Relaxed surfaces of V5Sc2Sb5Sn2Co6 (I-4m2)

Miller indices refer to the conventional cell with roughly a = 4.1 Å, c = 41.0 Å. A slab's termination, or an adsorbate's site, needn't be the most stable one. Unless it was free, the lattice is the bulk crystal's, which may come from another functional.

A (001) slab (6 Co, 5 Sb, 2 Sc, 2 Sn and 5 V atoms, net moment 2.1 μB), relaxed in r2SCAN:
20
Lattice="4.1131 0 0 0 4.1131 0 0 0 32.699" pbc="T T F"
Sc 0 0 7.606
Sb 2.057 2.057 7.609
Co 0 2.057 9.237
Sb 0 0 10.597
V 2.057 2.057 10.558
Co 2.057 0 11.946
V 0 0 13.467
Sn 2.057 2.057 13.46
Co 0 2.057 14.981
Sb 0 0 16.349
V 2.057 2.057 16.349
Co 2.057 0 17.718
V 0 0 19.232
Sn 2.057 2.057 19.239
Co 0 2.057 20.753
Sb 0 0 22.102
V 2.057 2.057 22.141
Co 2.057 0 23.462
Sc 0 0 25.093
Sb 2.057 2.057 25.09
